Relaxed structures: GdSnO

In GdSnO, every Gd atom was replaced by Sc, Er or Lu. Each began in the structure of GdSnO, and the atoms and the lattice relaxed within its symmetry.

GdSnO (P4/nmm), spin-polarized, relaxed in r2SCAN:
{"group": "P4/nmm", "origin": 2, "cell": {"a": 3.973, "c": 7.939}, "sites": [["Gd", "2c", 0.25, 0.25, 0.8608], ["O", "2a", 0.25, 0.75, 0], ["Sn", "2c", 0.25, 0.25, 0.4223]]}

ScSnO (P4/nmm), relaxed in r2SCAN:
{"group": "P4/nmm", "origin": 2, "cell": {"a": 3.784, "c": 7.342}, "sites": [["O", "2a", 0.25, 0.75, 0], ["Sc", "2c", 0.25, 0.25, 0.8738], ["Sn", "2c", 0.25, 0.25, 0.4095]]}

ErSnO (P4/nmm), spin-polarized, relaxed in r2SCAN:
{"group": "P4/nmm", "origin": 2, "cell": {"a": 3.911, "c": 7.801}, "sites": [["Er", "2c", 0.25, 0.25, 0.8632], ["O", "2a", 0.25, 0.75, 0], ["Sn", "2c", 0.25, 0.25, 0.4184]]}

LuSnO (P4/nmm), relaxed in r2SCAN:
{"group": "P4/nmm", "origin": 2, "cell": {"a": 3.894, "c": 7.588}, "sites": [["Lu", "2c", 0.25, 0.25, 0.865], ["O", "2a", 0.25, 0.75, 0], ["Sn", "2c", 0.25, 0.25, 0.4171]]}

LuSnO (P4/nmm), held on the lattice of GdSnO, relaxed in PBEsol:
{"group": "P4/nmm", "origin": 2, "cell": {"a": 3.93, "c": 7.865}, "sites": [["Lu", "2c", 0.25, 0.25, 0.8696], ["O", "2a", 0.25, 0.75, 0], ["Sn", "2c", 0.25, 0.25, 0.4181]]}

LuSnO (P4/nmm), held on the lattice of GdSnO, relaxed in r2SCAN:
{"group": "P4/nmm", "origin": 2, "cell": {"a": 3.973, "c": 7.937}, "sites": [["Lu", "2c", 0.25, 0.25, 0.8717], ["O", "2a", 0.25, 0.75, 0], ["Sn", "2c", 0.25, 0.25, 0.4208]]}
